Relaxed structures from a DFT study of Rh (Fm-3m); in shear on (001) along [100]

They can include metastable forms, forms that only their symmetry keeps from distorting, and reference structures, such as a clean host or a free molecule. Many lattices were held, and may come from another functional.

The crystal (Rh), relaxed in r2SCAN with its shear strain held at 1.4% and its other strains free:
{"group": "Immm", "cell": {"a": 2.669, "b": 2.707, "c": 3.8}, "sites": [["Rh", "2a", 0, 0, 0]]}

The crystal (Rh), relaxed in r2SCAN with its shear strain held at 3.5% and its other strains free:
{"group": "C2/m", "cell": {"a": 3.803, "b": 3.795, "c": 2.644, "beta": 133.94}, "sites": [["Rh", "2a", 0, 0, 0]]}

The crystal (Rh), relaxed in r2SCAN with its shear strain held at 7% and its other strains free:
{"group": "C2/m", "cell": {"a": 3.81, "b": 3.78, "c": 2.609, "beta": 132.79}, "sites": [["Rh", "2a", 0, 0, 0]]}

The crystal (Rh), relaxed in r2SCAN with its shear strain held at 10.5% and its other strains free:
{"group": "C2/m", "cell": {"a": 3.829, "b": 3.747, "c": 2.584, "beta": 131.58}, "sites": [["Rh", "2a", 0, 0, 0]]}

The crystal (Rh), relaxed in r2SCAN with its shear strain held at 17.5% and its other strains free:
{"group": "C2/m", "cell": {"a": 3.923, "b": 3.604, "c": 2.571, "beta": 129.32}, "sites": [["Rh", "2a", 0, 0, 0]]}

The crystal (Rh), relaxed in r2SCAN with its shear strain held at 12.25% and its other strains free:
{"group": "C2/m", "cell": {"a": 3.845, "b": 3.721, "c": 2.576, "beta": 130.99}, "sites": [["Rh", "2a", 0, 0, 0]]}

The crystal (Rh), relaxed in r2SCAN with its shear strain held at 15.75% and its other strains free:
{"group": "C2/m", "cell": {"a": 3.888, "b": 3.653, "c": 2.569, "beta": 129.81}, "sites": [["Rh", "2a", 0, 0, 0]]}

The crystal (Rh), relaxed in r2SCAN with its shear strain held at 14% and its other strains free:
{"group": "C2/m", "cell": {"a": 3.865, "b": 3.69, "c": 2.571, "beta": 130.39}, "sites": [["Rh", "2a", 0, 0, 0]]}

The crystal (Rh), relaxed in PBEsol with its shear strain held at 1.4% and its other strains free:
{"group": "Immm", "cell": {"a": 2.655, "b": 2.692, "c": 3.78}, "sites": [["Rh", "2a", 0, 0, 0]]}

The crystal (Rh), relaxed in PBEsol with its shear strain held at 3.5% and its other strains free:
{"group": "C2/m", "cell": {"a": 3.782, "b": 3.776, "c": 2.63, "beta": 133.94}, "sites": [["Rh", "2a", 0, 0, 0]]}

The crystal (Rh), relaxed in PBEsol with its shear strain held at 7% and its other strains free:
{"group": "C2/m", "cell": {"a": 3.789, "b": 3.761, "c": 2.595, "beta": 132.78}, "sites": [["Rh", "2a", 0, 0, 0]]}

The crystal (Rh), relaxed in PBEsol with its shear strain held at 10.5% and its other strains free:
{"group": "C2/m", "cell": {"a": 3.804, "b": 3.732, "c": 2.569, "beta": 131.55}, "sites": [["Rh", "2a", 0, 0, 0]]}

The crystal (Rh), relaxed in PBEsol with its shear strain held at 17.5% and its other strains free:
{"group": "C2/m", "cell": {"a": 3.886, "b": 3.597, "c": 2.553, "beta": 129.16}, "sites": [["Rh", "2a", 0, 0, 0]]}

The crystal (Rh), relaxed in PBEsol with its shear strain held at 12.25% and its other strains free:
{"group": "C2/m", "cell": {"a": 3.819, "b": 3.707, "c": 2.561, "beta": 130.94}, "sites": [["Rh", "2a", 0, 0, 0]]}

The crystal (Rh), relaxed in PBEsol with its shear strain held at 15.75% and its other strains free:
{"group": "C2/m", "cell": {"a": 3.856, "b": 3.643, "c": 2.552, "beta": 129.71}, "sites": [["Rh", "2a", 0, 0, 0]]}

The crystal (Rh), relaxed in PBEsol with its shear strain held at 14% and its other strains free:
{"group": "C2/m", "cell": {"a": 3.836, "b": 3.678, "c": 2.555, "beta": 130.33}, "sites": [["Rh", "2a", 0, 0, 0]]}

The crystal (Rh), relaxed in RPBE with its shear strain held at 1.4% and its other strains free:
{"group": "Immm", "cell": {"a": 2.706, "b": 2.744, "c": 3.853}, "sites": [["Rh", "2a", 0, 0, 0]]}

The crystal (Rh), relaxed in RPBE with its shear strain held at 3.5% and its other strains free:
{"group": "C2/m", "cell": {"a": 3.856, "b": 3.849, "c": 2.681, "beta": 133.94}, "sites": [["Rh", "2a", 0, 0, 0]]}

The crystal (Rh), relaxed in RPBE with its shear strain held at 7% and its other strains free:
{"group": "C2/m", "cell": {"a": 3.863, "b": 3.834, "c": 2.645, "beta": 132.78}, "sites": [["Rh", "2a", 0, 0, 0]]}

The crystal (Rh), relaxed in RPBE with its shear strain held at 10.5% and its other strains free:
{"group": "C2/m", "cell": {"a": 3.882, "b": 3.802, "c": 2.62, "beta": 131.57}, "sites": [["Rh", "2a", 0, 0, 0]]}

The crystal (Rh), relaxed in RPBE with its shear strain held at 17.5% and its other strains free:
{"group": "C2/m", "cell": {"a": 3.97, "b": 3.662, "c": 2.605, "beta": 129.23}, "sites": [["Rh", "2a", 0, 0, 0]]}

The crystal (Rh), relaxed in RPBE with its shear strain held at 12.25% and its other strains free:
{"group": "C2/m", "cell": {"a": 3.897, "b": 3.777, "c": 2.612, "beta": 130.97}, "sites": [["Rh", "2a", 0, 0, 0]]}

The crystal (Rh), relaxed in RPBE with its shear strain held at 15.75% and its other strains free:
{"group": "C2/m", "cell": {"a": 3.937, "b": 3.711, "c": 2.603, "beta": 129.76}, "sites": [["Rh", "2a", 0, 0, 0]]}

The crystal (Rh), relaxed in RPBE with its shear strain held at 14% and its other strains free:
{"group": "C2/m", "cell": {"a": 3.915, "b": 3.747, "c": 2.606, "beta": 130.37}, "sites": [["Rh", "2a", 0, 0, 0]]}
